Relaxed surfaces of Ag3Br (Pmma)

Miller indices refer to the conventional cell with roughly a = 4.1 Å, b = 4.1 Å, c = 20.6 Å. A slab's termination, or an adsorbate's site, needn't be the most stable one. Unless it was free, the lattice is the bulk crystal's, which may come from another functional.

A (001) slab (12 Ag and 4 Br atoms), relaxed in r2SCAN+rVV10 with the first 6 atoms held:
16
Lattice="4.0876 0 0 0 4.0424 0 0 0 32.6256" pbc="T T F"
Br 3.066 2.021 13.087
Br 1.022 0 15.477
Ag 3.066 0 17.368
Ag 1.022 2.021 17.386
Ag 1.022 0 19.409
Ag 3.066 2.021 19.43
Br 1.022 2.021 7.203
Ag 1.022 0 9.121
Ag 3.066 2.021 9.116
Ag 3.066 0 11.168
Ag 1.022 2.021 11.171
Ag 3.066 0 21.488
Ag 1.022 2.021 21.469
Ag 1.022 0 23.53
Ag 3.066 2.021 23.516
Br 3.066 0 25.444
